Relaxed point defects in PbSi7N10 (Pc)

Each is one defect in a periodic cell, named by the atoms that it adds and removes. Nearby atoms may have rearranged, and its site needn't be the most stable one. Unless it was free, the lattice is the bulk crystal's, which may come from another functional.

Si in place of one N atom (N39Pb4Si29, charge +2, atomic moments summing to 0.5 μB), loosely relaxed in r2SCAN:
72
Lattice="6.8681 -6.7202 -0.0052 6.8681 6.7202 -0.0052 -2.6372 0 9.2929" pbc="T T T"
Si 5.616 -2.538 0.194
Si 5.684 4.144 0.3
N 5.327 -0.914 0.568
N 9.676 -3.613 0.696
Si 3.856 -0.135 0.682
N 9.559 2.915 0.68
Si 10.705 -0.115 0.813
N 12.289 -0.883 0.949
Si 8.442 -2.502 0.986
Si 8.473 4.171 0.956
N 2.513 -1.143 1.08
N 9.157 -0.937 1.154
N 5.284 -3.608 1.521
N 5.437 2.884 1.516
Si 3.727 -4.139 2.002
Si -0.282 0.213 2.046
Si 3.788 2.56 2
N 3.511 0.881 2.079
N 10.486 0.889 2.199
Si 2.09 -0.108 2.384
N 7.478 1.066 2.38
N 7.754 -2.946 2.541
Si 8.886 0.167 2.504
N 7.734 3.916 2.523
Si 6.435 -4.089 2.678
Si 6.676 2.524 2.7
N 3.362 -3.459 3.524
N 3.455 3.343 3.494
Si 1.963 -2.518 3.834
Si 8.855 -2.529 3.823
N 2.27 -0.828 3.944
N 9.071 -0.798 3.942
N 5.963 2.568 4.338
N 5.926 -4.035 4.368
Pb 5.512 -0.416 4.632
Pb 5.404 6.045 4.564
Si 4.263 -4.02 4.883
Si 4.285 2.647 4.865
N 3.805 1.094 5.315
N 8.363 -3.086 5.375
Si 2.405 0.177 5.357
Si 9.244 0.17 5.357
N 10.687 1.102 5.437
N 8.316 3.619 5.352
Si 7.1 -4.211 5.624
Si 7.093 2.481 5.641
N 0.838 0.92 5.705
N 7.731 0.904 5.792
N 4.096 -2.847 6.183
N 4.131 3.848 6.167
Si 2.444 -2.528 6.648
N 2.2 -0.861 6.742
Si 2.505 4.184 6.668
N 9.198 -0.835 6.783
N 6.162 -1.063 7.033
N -0.821 -0.986 7.037
Si 0.672 -0.119 7.115
N 6.402 -3.907 7.196
Si 7.568 -0.171 7.176
N 6.437 2.829 7.206
Si 5.348 -2.505 7.362
Si 5.353 4.174 7.369
Pb 4.337 -6.033 7.848
N 2.094 -3.268 8.156
N 2.083 3.586 8.222
Si 0.693 2.541 8.48
Si 7.567 2.468 8.469
N 0.888 0.829 8.551
N 7.863 0.753 8.608
N 4.665 -2.589 8.989
N 4.666 4.157 8.987
Pb 4.361 0.535 9.219

Si in place of one N atom (N39Pb4Si29, charge +4, atomic moments summing to 0.5 μB), loosely relaxed in r2SCAN:
72
Lattice="6.8681 -6.7202 -0.0052 6.8681 6.7202 -0.0052 -2.6372 0 9.2929" pbc="T T T"
Si 5.635 -2.636 0.156
Si 5.652 4.062 0.222
N 5.229 -1.076 0.632
Si 10.433 -0.197 0.561
N 9.716 -3.606 0.706
Si 3.842 -0.15 0.742
N 9.651 3.086 0.684
N 11.906 -1.08 0.808
Si 8.437 -2.527 0.948
Si 8.457 4.295 1.007
N 8.976 -0.905 1.1
N 2.324 -0.906 1.185
N 5.416 -3.784 1.515
N 5.496 2.891 1.492
Si 3.774 -4.151 1.967
N 10.616 0.804 2.033
Si 3.87 2.585 2.004
Si 12.403 0.011 2.06
N 3.736 0.893 2.154
N 7.568 1.142 2.374
Si 8.871 0.14 2.504
N 7.808 -2.858 2.551
Si 2.247 0.113 2.576
N 7.749 3.971 2.556
Si 6.716 2.57 2.697
Si 6.488 -3.839 2.795
N 3.41 -3.509 3.496
N 3.501 3.363 3.484
Si 2.016 -2.506 3.832
Si 8.933 -2.5 3.834
N 9.148 -0.777 3.928
N 2.35 -0.817 4.009
N 5.981 2.593 4.324
N 5.968 -4.104 4.375
Pb 5.505 -0.354 4.555
Pb 5.521 5.951 4.82
Si 4.279 -4.07 4.89
Si 4.314 2.677 4.868
N 8.385 -3.094 5.346
N 8.35 3.631 5.338
Si 2.466 0.176 5.443
Si 9.274 0.176 5.369
N 3.834 1.136 5.356
N 10.743 1.061 5.457
Si 7.162 -4.247 5.648
Si 7.113 2.504 5.619
N 7.739 0.92 5.723
N 0.887 0.888 5.771
N 4.16 3.947 6.135
N 4.119 -2.886 6.151
Si 2.484 -2.563 6.641
Si 2.502 4.198 6.647
N 2.266 -0.89 6.813
N 9.146 -0.833 6.784
N 6.141 -1.091 6.978
N -0.78 -0.967 7.11
Si 7.51 -0.163 7.072
N 6.417 -3.947 7.199
Si 0.743 -0.135 7.189
N 6.434 2.879 7.178
Si 5.362 -2.532 7.32
Si 5.348 4.194 7.403
Pb 4.37 -5.914 7.89
N 2.148 -3.377 8.12
N 2.129 3.473 8.147
Si 7.534 2.511 8.44
N 7.679 0.787 8.507
Si 0.716 2.512 8.481
N 0.948 0.815 8.61
N 4.672 -2.644 8.955
N 4.661 4.217 9.011
Pb 4.249 0.486 9.206

Si in place of one N atom (N39Pb4Si29, charge -2, atomic moments summing to 0.4 μB), loosely relaxed in r2SCAN:
72
Lattice="6.8681 -6.7202 -0.0052 6.8681 6.7202 -0.0052 -2.6372 0 9.2929" pbc="T T T"
Si 5.608 -2.568 0.203
Si 5.632 4.036 0.162
N 11.873 -1.194 0.516
N 5.351 -0.927 0.536
N 9.698 -3.604 0.685
Si 3.88 -0.154 0.706
Si 10.602 -0.172 0.675
N 9.565 2.974 0.689
Si 8.429 -2.49 0.971
Si 8.465 4.245 0.983
N 9.019 -0.889 1.095
N 2.553 -1.108 1.249
N 5.484 2.866 1.48
N 5.299 -3.53 1.611
Si 3.751 -4.161 1.99
Si 3.848 2.573 1.975
N 3.719 0.883 2.112
N 10.476 0.854 2.086
Si 0.114 0.629 2.325
N 7.497 1.097 2.388
N 7.747 -2.76 2.537
Si 8.891 0.171 2.495
Si 2.246 0.029 2.552
N 7.747 3.945 2.559
Si 6.697 2.553 2.689
Si 6.518 -3.965 2.764
N 3.358 -3.509 3.519
N 3.467 3.35 3.454
Si 2.014 -2.518 3.846
Si 8.882 -2.485 3.796
N 9.092 -0.78 3.932
N 2.486 -0.865 4.034
N 5.969 2.571 4.321
Pb 5.39 6.115 4.259
N 5.917 -3.865 4.43
Pb 5.427 -0.444 4.568
Si 4.253 -4.066 4.903
Si 4.297 2.692 4.854
N 8.397 -3.136 5.299
N 3.816 1.136 5.307
N 10.715 1.062 5.269
Si 2.432 0.194 5.423
Si 9.31 0.159 5.392
N 8.315 3.635 5.355
Si 7.106 -4.203 5.623
Si 7.099 2.478 5.63
N 0.88 0.943 5.759
N 7.754 0.912 5.752
N 4.044 -2.889 6.201
N 4.12 3.852 6.156
Si 2.49 4.125 6.629
Si 2.419 -2.519 6.671
N 9.057 -0.925 6.736
N 2.243 -0.839 6.793
N -0.672 -1.129 6.95
N 6.066 -1.064 6.971
Si 0.643 -0.155 7.119
Si 7.503 -0.187 7.101
N 6.445 -3.863 7.187
N 6.391 2.794 7.17
Si 5.318 -2.548 7.335
Si 5.365 4.207 7.327
N 2.165 3.295 8.092
N 2.021 -3.235 8.178
N 7.645 0.763 8.536
Si 0.678 2.475 8.455
Si 7.496 2.475 8.453
N 0.831 0.772 8.587
Pb 4.02 -6.138 8.932
N 4.656 -2.641 8.977
N 4.68 4.14 8.98
Pb 4.412 0.547 9.215

Si in place of one Pb atom (N40Pb3Si29, charge +2), loosely relaxed in r2SCAN:
72
Lattice="6.8681 -6.7202 -0.0052 6.8681 6.7202 -0.0052 -2.6372 0 9.2929" pbc="T T T"
Si 5.569 -2.669 0.165
Si 5.675 3.956 0.155
N 9.647 -3.641 0.645
N 4.937 -1.156 0.614
Si 3.666 -0.115 0.647
N 12.334 -0.977 0.709
N 9.733 3.143 0.65
Si 10.717 -0.097 0.754
Si 8.456 -2.474 0.956
Si 8.401 4.102 0.952
N 1.766 -0.838 1.08
Si 0.065 -0.238 1.147
N 9.259 -0.98 1.153
N 5.44 -3.842 1.461
N 5.426 2.837 1.469
Si 3.822 -4.131 1.982
Si 3.781 2.568 1.95
N 3.493 0.867 2.065
N 10.5 0.908 2.131
N 0.464 0.975 2.263
N 7.496 1.015 2.273
N 7.774 -2.878 2.509
Si 8.93 0.148 2.482
N 7.727 3.843 2.514
Si 2.037 0.171 2.58
Si 6.602 -4.125 2.667
Si 6.672 2.443 2.663
N 3.449 3.313 3.443
N 3.44 -3.365 3.456
Si 1.974 -2.526 3.802
Si 8.881 -2.498 3.79
N 2.165 -0.799 3.945
N 9.092 -0.79 3.932
N 5.965 -4.149 4.294
N 5.968 2.508 4.296
Pb 5.563 -0.452 4.661
Si 4.28 -4.05 4.838
Si 4.29 2.639 4.82
Pb 5.429 6.214 4.754
N 8.369 -3.135 5.298
N 3.793 1.084 5.273
N 10.662 1.118 5.297
N 8.346 3.594 5.307
Si 2.408 0.169 5.41
Si 9.281 0.171 5.384
Si 7.1 -4.23 5.603
Si 7.109 2.458 5.604
N 0.842 0.901 5.752
N 7.732 0.89 5.758
N 4.125 -2.809 6.092
N 4.131 3.856 6.103
Si 2.481 -2.568 6.606
Si 2.486 4.168 6.599
N 2.232 -0.888 6.773
N 9.109 -0.893 6.75
N -0.748 -1.101 7.021
N 6.103 -1.008 7.024
N 6.402 -3.851 7.145
Si 0.65 -0.185 7.121
Si 7.559 -0.172 7.144
N 6.436 2.784 7.166
Si 5.334 -2.487 7.307
Si 5.364 4.139 7.309
N 2.159 -3.372 8.074
N 2.086 3.444 8.118
Si 0.631 2.516 8.414
Si 7.587 2.471 8.415
N 0.826 0.806 8.536
N 7.792 0.761 8.593
N 4.67 3.979 8.941
N 4.627 -2.426 8.979
Pb 4.217 0.303 9.131

Si in place of one Pb atom (N40Pb3Si29, charge +1, atomic moments summing to 0.5 μB), loosely relaxed in r2SCAN:
72
Lattice="6.8681 -6.7202 -0.0052 6.8681 6.7202 -0.0052 -2.6372 0 9.2929" pbc="T T T"
Si 5.569 -2.668 0.174
Si 5.659 4.015 0.189
N 4.942 -1.15 0.621
N 9.651 -3.644 0.653
N 12.306 -0.992 0.737
Si 3.61 -0.154 0.672
N 9.724 3.147 0.653
Si 10.735 -0.129 0.762
Si 0.066 0.033 0.774
Si 8.457 -2.48 0.963
Si 8.399 4.142 0.956
N 1.863 -0.845 1.064
N 9.251 -0.985 1.16
N 5.44 -3.848 1.466
N 5.428 2.819 1.469
Si 3.818 -4.132 1.98
Si 3.781 2.543 1.959
N 3.47 0.857 2.084
N 10.487 0.907 2.128
N 0.457 0.965 2.25
N 7.478 0.996 2.289
N 7.772 -2.881 2.515
Si 8.927 0.141 2.479
N 7.742 3.823 2.518
Si 1.972 0.149 2.551
Si 6.625 -4.168 2.656
Si 6.673 2.446 2.664
N 3.454 3.312 3.448
N 3.453 -3.357 3.458
Si 1.975 -2.528 3.8
Si 8.882 -2.504 3.791
N 2.14 -0.803 3.942
N 9.094 -0.794 3.936
N 5.973 -4.156 4.295
N 5.972 2.509 4.305
Pb 5.562 -0.452 4.675
Pb 5.46 6.236 4.731
Si 4.289 -4.05 4.835
Si 4.29 2.634 4.826
N 8.373 -3.137 5.305
N 3.791 1.078 5.275
N 10.665 1.118 5.287
N 8.357 3.581 5.309
Si 2.402 0.159 5.397
Si 9.288 0.167 5.385
Si 7.102 -4.231 5.609
Si 7.112 2.457 5.613
N 0.844 0.901 5.759
N 7.738 0.888 5.765
N 4.131 -2.814 6.099
N 4.13 3.845 6.112
Si 2.484 -2.573 6.61
Si 2.488 4.161 6.614
N 2.231 -0.894 6.765
N 9.118 -0.895 6.751
N -0.735 -1.11 7.01
N 6.122 -1.025 7.014
Si 0.655 -0.185 7.13
N 6.409 -3.857 7.154
Si 7.568 -0.174 7.154
N 6.436 2.784 7.172
Si 5.34 -2.493 7.319
Si 5.36 4.141 7.32
N 2.155 -3.371 8.08
N 2.089 3.447 8.134
Si 0.643 2.506 8.425
Si 7.581 2.466 8.427
N 0.839 0.796 8.549
N 7.792 0.757 8.603
N 4.662 4.002 8.948
N 4.629 -2.441 8.984
Pb 4.138 0.337 9.208

Pb in place of one N atom (N39Pb5Si28, charge +1), loosely relaxed in r2SCAN:
72
Lattice="6.8681 -6.7202 -0.0052 6.8681 6.7202 -0.0052 -2.6372 0 9.2929" pbc="T T T"
Si 5.633 -2.544 0.17
Si 5.646 4.123 0.235
N 5.384 -0.905 0.471
Si 3.919 -0.138 0.642
N 9.68 -3.625 0.718
N 12.096 -1.009 0.653
Si 10.662 -0.148 0.718
N 9.571 2.959 0.672
Si 8.445 -2.48 0.973
Si 8.49 4.224 0.978
N 2.576 -1.107 1.148
N 9.083 -0.892 1.087
N 5.475 2.922 1.507
N 5.278 -3.519 1.554
Si 3.742 -4.151 1.984
Si 3.851 2.571 1.993
N 3.77 0.869 2.082
N 10.481 0.876 2.107
N 7.481 1.086 2.391
N 7.744 -2.747 2.546
Si 2.359 -0.047 2.504
Si 8.892 0.187 2.469
Pb -0.176 0.301 2.527
N 7.778 3.926 2.545
Si 6.462 -3.885 2.727
Si 6.696 2.556 2.692
N 3.368 -3.532 3.528
N 3.438 3.318 3.494
Si 2.018 -2.543 3.843
Si 8.87 -2.484 3.818
N 9.113 -0.762 3.925
N 2.512 -0.892 4.015
N 5.955 2.601 4.33
N 5.917 -3.909 4.411
Pb 5.459 -0.467 4.585
Pb 5.079 5.823 4.62
Si 4.259 -4.029 4.917
Si 4.281 2.63 4.876
N 8.361 -3.075 5.345
N 3.823 1.083 5.339
N 8.318 3.615 5.348
Si 2.425 0.162 5.406
Si 9.233 0.198 5.356
N 10.657 1.125 5.477
Si 7.103 -4.2 5.623
Si 7.086 2.485 5.627
N 0.853 0.927 5.688
N 7.699 0.896 5.755
N 4.074 -2.829 6.188
N 4.106 3.789 6.207
Si 2.429 -2.534 6.656
Si 2.48 4.15 6.661
N 2.148 -0.874 6.764
N 9.157 -0.856 6.762
N 6.131 -1.072 7.028
N -0.861 -1.002 7.044
Si 7.526 -0.167 7.141
Si 0.613 -0.123 7.091
N 6.41 -3.905 7.189
N 6.438 2.841 7.19
Si 5.339 -2.529 7.353
Si 5.341 4.158 7.383
Pb 4.175 -6.19 7.953
N 2.096 -3.287 8.156
N 2.101 3.455 8.169
N 0.83 0.807 8.544
Si 0.669 2.515 8.477
Si 7.548 2.483 8.46
N 7.8 0.78 8.552
N 4.677 -2.643 8.981
N 4.679 4.177 9.001
Pb 4.43 0.571 9.2

Pb in place of one N atom (N39Pb5Si28, charge +3), loosely relaxed in r2SCAN:
72
Lattice="6.8681 -6.7202 -0.0052 6.8681 6.7202 -0.0052 -2.6372 0 9.2929" pbc="T T T"
Si 5.611 3.998 0.144
Si 5.628 -2.687 0.195
N 11.911 -1.14 0.5
Si 10.537 -0.168 0.646
N 9.693 -3.592 0.679
N 5.121 -1.144 0.654
N 9.728 3.15 0.676
Si 3.768 -0.165 0.77
Si 8.438 -2.477 0.947
Si 8.471 4.268 0.989
N 9.009 -0.878 1.079
N 2.216 -0.873 1.221
N 5.492 -3.905 1.499
N 5.462 2.899 1.487
Si 3.832 -4.174 1.976
Si 3.835 2.61 1.987
N 10.486 0.85 2.075
N 3.695 0.918 2.153
Pb 6.265 6.25 2.281
N 7.485 1.107 2.365
N 7.767 -2.792 2.526
Si 8.87 0.185 2.467
N 7.736 3.946 2.542
Si 2.16 0.251 2.586
Si 6.672 -4.074 2.739
Si 6.674 2.543 2.682
N 3.44 -3.429 3.468
N 3.464 3.381 3.477
Si 2.02 -2.48 3.818
Si 8.881 -2.47 3.802
N 9.091 -0.753 3.915
N 2.232 -0.762 3.992
N 5.966 -4.179 4.336
N 5.955 2.621 4.316
Pb 5.487 -0.401 4.597
Si 4.285 2.673 4.849
Si 4.285 -4.035 4.86
Pb 5.235 6.002 5.04
N 8.343 -3.086 5.314
Si 9.178 0.204 5.332
N 3.795 1.134 5.345
N 8.372 3.607 5.318
Si 2.413 0.185 5.458
N 10.599 1.153 5.499
Si 7.12 -4.249 5.641
Si 7.092 2.523 5.606
N 7.656 0.916 5.733
N 0.863 0.904 5.825
N 4.13 -2.828 6.116
N 4.136 3.933 6.14
Si 2.49 -2.565 6.632
Si 2.462 4.174 6.621
N 2.219 -0.903 6.818
N 9.116 -0.835 6.753
N 6.115 -1.061 7.007
Si 7.488 -0.144 7.118
N 6.392 -3.919 7.187
N -0.822 -0.99 7.177
Si 0.689 -0.146 7.211
N 6.446 2.882 7.177
Si 5.35 -2.521 7.327
Si 5.336 4.166 7.42
Pb 3.929 -5.942 8.009
N 2.199 -3.427 8.099
N 2.129 3.355 8.073
Si 7.551 2.518 8.44
N 7.743 0.809 8.535
Si 0.67 2.484 8.459
N 0.904 0.791 8.634
N 4.655 -2.587 8.959
N 4.661 4.104 9.017
Pb 4.206 0.399 9.235

Pb in place of one N atom (N39Pb5Si28, charge +5), loosely relaxed in r2SCAN:
72
Lattice="6.8681 -6.7202 -0.0052 6.8681 6.7202 -0.0052 -2.6372 0 9.2929" pbc="T T T"
Si 5.634 -2.606 0.144
Si 5.644 4.011 0.17
N 5.275 -1.016 0.569
Si 3.881 -0.122 0.606
N 9.708 -3.605 0.693
N 11.947 -1.163 0.677
Si 10.565 -0.181 0.683
N 9.633 3.034 0.693
Si 8.456 -2.486 0.944
Si 8.469 4.221 0.981
N 9.026 -0.884 1.112
N 2.421 -0.995 1.189
N 5.387 -3.707 1.54
N 5.503 2.858 1.465
Si 3.758 -4.191 1.989
Pb -0.426 -0.095 2.022
Si 3.877 2.617 1.975
N 10.567 0.831 2.109
N 3.784 0.906 2.086
N 7.584 1.156 2.411
Si 8.926 0.183 2.511
N 7.7 4.019 2.544
N 7.811 -2.812 2.554
Si 2.667 -0.168 2.62
Si 6.692 2.55 2.694
Si 6.341 -3.47 2.869
N 3.381 -3.481 3.501
N 3.478 3.339 3.468
Si 8.939 -2.479 3.832
Si 1.966 -2.557 3.853
N 9.157 -0.767 3.946
N 2.319 -0.847 4.062
N 5.968 2.597 4.32
N 5.913 -4.029 4.385
Pb 5.575 -0.397 4.725
Si 4.304 2.656 4.846
Pb 5.239 5.901 4.812
Si 4.223 -4.036 4.918
N 8.362 -3.073 5.328
N 3.822 1.116 5.338
Si 9.217 0.182 5.375
N 8.329 3.598 5.357
Si 2.43 0.207 5.483
N 10.673 1.1 5.497
Si 7.132 -4.212 5.634
Si 7.078 2.486 5.631
N 0.84 0.915 5.713
N 7.679 0.889 5.759
N 4.143 3.938 6.101
N 4.082 -2.83 6.163
Si 2.484 4.183 6.634
Si 2.441 -2.543 6.66
N 2.162 -0.879 6.805
N 9.154 -0.839 6.797
N 6.13 -1.067 7.031
N -0.88 -0.959 7.036
Si 0.63 -0.122 7.112
N 6.391 -3.915 7.175
Si 7.53 -0.168 7.159
N 6.421 2.861 7.192
Si 5.337 -2.523 7.34
Si 5.334 4.178 7.379
Pb 4.193 -5.936 7.888
N 2.124 -3.356 8.137
N 2.139 3.388 8.098
Si 0.673 2.518 8.45
N 0.813 0.811 8.548
Si 7.533 2.487 8.456
N 7.758 0.783 8.568
N 4.673 -2.636 8.97
N 4.678 4.2 8.996
Pb 4.39 0.523 9.24

Pb in place of one N atom (N39Pb5Si28, charge -1), loosely relaxed in r2SCAN:
72
Lattice="6.8681 -6.7202 -0.0052 6.8681 6.7202 -0.0052 -2.6372 0 9.2929" pbc="T T T"
Si 5.624 -2.563 0.193
Si 5.613 4.056 0.166
N 11.823 -1.167 0.413
N 5.417 -0.914 0.494
N 9.713 -3.603 0.705
Si 10.547 -0.176 0.656
Si 3.952 -0.146 0.702
N 9.53 2.974 0.675
Si 8.425 -2.504 0.97
Si 8.487 4.283 1.004
N 8.974 -0.876 1.067
N 2.651 -1.121 1.262
N 5.501 2.928 1.493
N 5.257 -3.509 1.59
Si 3.719 -4.161 1.983
Si 3.878 2.585 1.987
N 3.85 0.884 2.121
N 10.444 0.854 2.057
Pb -0.015 0.447 2.213
N 7.475 1.108 2.4
N 7.736 -2.741 2.539
Si 8.862 0.18 2.483
Si 2.406 0.011 2.595
N 7.777 3.956 2.569
Si 6.707 2.579 2.695
Si 6.469 -3.9 2.769
N 3.356 -3.534 3.526
N 3.464 3.35 3.465
Si 8.875 -2.489 3.798
Si 2.033 -2.524 3.86
N 9.083 -0.779 3.915
N 2.588 -0.895 4.076
N 5.964 2.603 4.325
N 5.91 -3.859 4.448
Pb 5.424 -0.428 4.547
Pb 5.261 6.027 4.482
Si 4.247 -4.062 4.914
Si 4.295 2.689 4.865
N 8.396 -3.143 5.302
N 3.821 1.139 5.332
N 10.675 1.076 5.308
Si 2.442 0.188 5.443
Si 9.266 0.165 5.365
N 8.307 3.648 5.366
Si 7.107 -4.211 5.628
Si 7.09 2.49 5.628
N 7.723 0.913 5.749
N 0.876 0.928 5.761
N 4.053 -2.884 6.21
N 4.12 3.846 6.18
Si 2.481 4.115 6.63
Si 2.431 -2.525 6.675
N 9.046 -0.927 6.714
N 2.22 -0.851 6.81
N 6.065 -1.052 7.036
N -0.746 -1.048 7.066
Si 7.502 -0.181 7.108
Si 0.649 -0.139 7.143
N 6.449 -3.874 7.196
N 6.397 2.828 7.179
Si 5.326 -2.552 7.349
Si 5.356 4.209 7.35
N 2.181 3.286 8.097
N 2.051 -3.261 8.179
Pb 10.91 0.373 8.52
N 7.735 0.798 8.524
Si 0.686 2.483 8.47
Si 7.501 2.5 8.455
N 0.835 0.782 8.606
N 4.662 -2.696 8.98
N 4.671 4.272 8.998
Pb 4.442 0.553 9.182

Pb in place of one N atom (N39Pb5Si28, charge -3), loosely relaxed in r2SCAN:
72
Lattice="6.8681 -6.7202 -0.0052 6.8681 6.7202 -0.0052 -2.6372 0 9.2929" pbc="T T T"
Pb 6.836 -6.321 0.009
Si 5.553 -2.704 0.119
N 4.781 -1.233 0.216
Si 5.595 4.009 0.267
Si 3.725 0.033 0.599
N 9.628 -3.715 0.651
N 12.023 -1.112 0.657
N 9.661 3.197 0.677
Si 10.646 -0.179 0.802
Si 8.468 -2.504 1.009
Si 8.438 4.393 0.978
N 2.167 -0.689 1.133
N 9.18 -0.964 1.271
N 5.402 -3.777 1.486
N 5.437 2.836 1.542
Si 3.691 2.095 1.939
Si 3.775 -4.106 1.987
Pb 6.106 -0.289 2.159
N 10.54 0.915 2.158
N 7.138 -5.781 2.391
N 7.828 -2.984 2.549
Si 1.924 0.418 2.542
N 7.701 4.049 2.507
Si 8.979 0.192 2.605
Si 6.606 -4.19 2.675
Si 6.677 2.602 2.737
N 7.842 1.378 2.833
N 3.509 3.28 3.395
N 3.44 -3.299 3.458
Si 8.95 -2.571 3.783
Si 1.971 -2.428 3.773
N 2.228 -0.727 3.886
N 9.199 -0.842 3.997
N 5.919 -4.06 4.312
N 5.967 2.674 4.39
Pb 5.412 6.336 4.375
Si 4.255 -3.99 4.847
Si 4.278 2.707 4.815
Pb 5.352 -0.454 4.922
N 8.357 -3.103 5.325
Si 2.341 0.23 5.311
N 10.627 1.168 5.272
N 8.381 3.586 5.282
Si 9.272 0.174 5.415
N 3.657 1.233 5.358
Si 7.077 -4.203 5.581
N 0.758 0.908 5.633
Si 7.119 2.478 5.629
N 7.722 0.89 5.865
N 4.093 3.871 6.135
N 4.132 -2.795 6.165
Si 2.461 -2.555 6.597
N 2.146 -0.884 6.649
Si 2.477 4.161 6.646
N 9.151 -0.872 6.813
N -0.803 -1.075 6.92
Si 0.581 -0.173 7.011
N 6.405 -3.883 7.133
N 6.418 2.841 7.193
Si 7.607 -0.173 7.268
Si 5.321 4.203 7.312
Si 5.362 -2.543 7.412
N 6.266 -1.137 7.4
N 2.161 -3.461 8.023
N 2.124 3.384 8.134
N 0.8 0.816 8.375
Si 0.652 2.507 8.415
Si 7.529 2.508 8.463
Pb 4.025 0.346 8.634
N 7.778 0.817 8.678
N 4.623 -2.6 9.019
N 4.649 4.213 8.974

Pb in place of one N atom (N39Pb5Si28, charge +2, atomic moments summing to 0.6 μB), loosely relaxed in r2SCAN:
72
Lattice="6.8681 -6.7202 -0.0052 6.8681 6.7202 -0.0052 -2.6372 0 9.2929" pbc="T T T"
Si 5.627 -2.627 0.163
Si 5.623 4.086 0.206
N 5.278 -1.029 0.56
N 12.032 -1.03 0.572
N 9.681 -3.62 0.706
Si 3.864 -0.158 0.695
Si 10.591 -0.161 0.686
N 9.634 3.051 0.666
Si 8.432 -2.496 0.958
Si 8.471 4.246 0.985
N 9.04 -0.901 1.087
N 2.429 -1.009 1.173
N 5.366 -3.728 1.506
N 5.458 2.928 1.504
Si 3.759 -4.166 1.976
Si 3.84 2.584 1.995
N 3.751 0.884 2.111
N 10.45 0.864 2.088
Pb -0.413 0.004 2.416
N 7.465 1.093 2.382
N 7.746 -2.798 2.536
Si 2.269 0.083 2.528
Si 8.861 0.178 2.468
N 7.751 3.935 2.544
Si 6.514 -3.956 2.743
Si 6.674 2.557 2.687
N 3.399 -3.473 3.494
N 3.441 3.342 3.491
Si 2.008 -2.516 3.827
Si 8.862 -2.493 3.813
N 9.084 -0.771 3.919
N 2.377 -0.835 4
N 5.939 2.616 4.325
N 5.925 -4.042 4.383
Pb 5.464 -0.429 4.586
Si 4.25 -4.037 4.89
Si 4.268 2.638 4.865
Pb 5.116 5.881 4.896
N 8.342 -3.093 5.336
Si 9.177 0.199 5.337
N 8.332 3.6 5.329
Si 2.407 0.162 5.429
N 3.799 1.098 5.352
N 10.596 1.137 5.475
Si 7.102 -4.239 5.638
Si 7.071 2.5 5.616
N 0.843 0.9 5.743
N 7.648 0.897 5.739
N 4.092 -2.836 6.152
N 4.106 3.854 6.177
Si 2.448 -2.558 6.638
Si 2.452 4.158 6.649
N 2.17 -0.898 6.789
N 9.118 -0.848 6.752
N 6.108 -1.077 7.018
N -0.855 -1.001 7.113
Si 7.486 -0.161 7.129
Si 0.636 -0.139 7.146
N 6.399 -3.919 7.192
N 6.423 2.856 7.183
Si 5.337 -2.539 7.338
Si 5.329 4.16 7.412
Pb 4.055 -6.127 7.97
N 2.135 -3.368 8.118
N 2.102 3.425 8.14
Si 7.536 2.493 8.444
N 7.751 0.787 8.543
Si 0.668 2.497 8.473
N 0.878 0.799 8.579
N 4.664 -2.639 8.965
N 4.659 4.14 9.013
Pb 4.321 0.481 9.212

Pb in place of one N atom (N39Pb5Si28, charge +4, atomic moments summing to 0.5 μB), loosely relaxed in r2SCAN:
72
Lattice="6.8681 -6.7202 -0.0052 6.8681 6.7202 -0.0052 -2.6372 0 9.2929" pbc="T T T"
Si 5.642 -2.63 0.141
Si 5.643 4.029 0.176
N 5.268 -1.056 0.598
N 11.959 -1.13 0.623
N 9.713 -3.612 0.696
Si 3.872 -0.151 0.696
Si 10.559 -0.182 0.663
N 9.649 3.068 0.682
Si 8.461 -2.496 0.937
Si 8.479 4.265 0.984
N 9.023 -0.892 1.099
N 2.39 -0.958 1.192
N 5.406 -3.755 1.528
N 5.503 2.885 1.477
Si 3.757 -4.188 1.978
Si 3.88 2.589 1.981
N 10.531 0.836 2.087
N 3.793 0.891 2.119
Pb -0.518 -0.081 2.163
N 7.56 1.15 2.4
N 7.808 -2.807 2.548
Si 8.906 0.179 2.493
N 7.723 4.018 2.547
Si 2.366 0.077 2.579
Si 6.702 2.569 2.691
Si 6.357 -3.508 2.861
N 3.405 -3.484 3.494
N 3.483 3.344 3.472
Si 2.014 -2.505 3.834
Si 8.937 -2.482 3.826
N 9.143 -0.767 3.934
N 2.383 -0.826 4.023
N 5.97 2.613 4.321
N 5.932 -4.056 4.384
Pb 5.501 -0.383 4.652
Si 4.235 -4.052 4.909
Si 4.304 2.659 4.852
Pb 5.258 5.888 4.862
N 8.368 -3.08 5.327
N 8.356 3.603 5.332
Si 9.21 0.186 5.36
N 3.822 1.128 5.367
Si 2.439 0.18 5.453
N 10.669 1.092 5.492
Si 7.148 -4.232 5.64
Si 7.097 2.501 5.617
N 0.861 0.902 5.738
N 7.681 0.9 5.746
N 4.147 3.94 6.117
N 4.101 -2.851 6.157
Si 2.46 -2.555 6.647
Si 2.481 4.181 6.639
N 2.194 -0.893 6.803
N 9.144 -0.838 6.782
N 6.128 -1.079 7.01
N -0.85 -0.965 7.075
Si 7.511 -0.162 7.135
Si 0.67 -0.129 7.147
N 6.412 -3.93 7.183
N 6.436 2.872 7.179
Si 5.354 -2.537 7.332
Si 5.344 4.176 7.397
Pb 4.176 -5.984 7.908
N 2.146 -3.381 8.123
N 2.143 3.388 8.103
Si 7.535 2.493 8.448
Si 0.692 2.493 8.463
N 0.88 0.793 8.585
N 7.734 0.786 8.552
N 4.68 -2.651 8.962
N 4.677 4.178 9
Pb 4.335 0.501 9.244
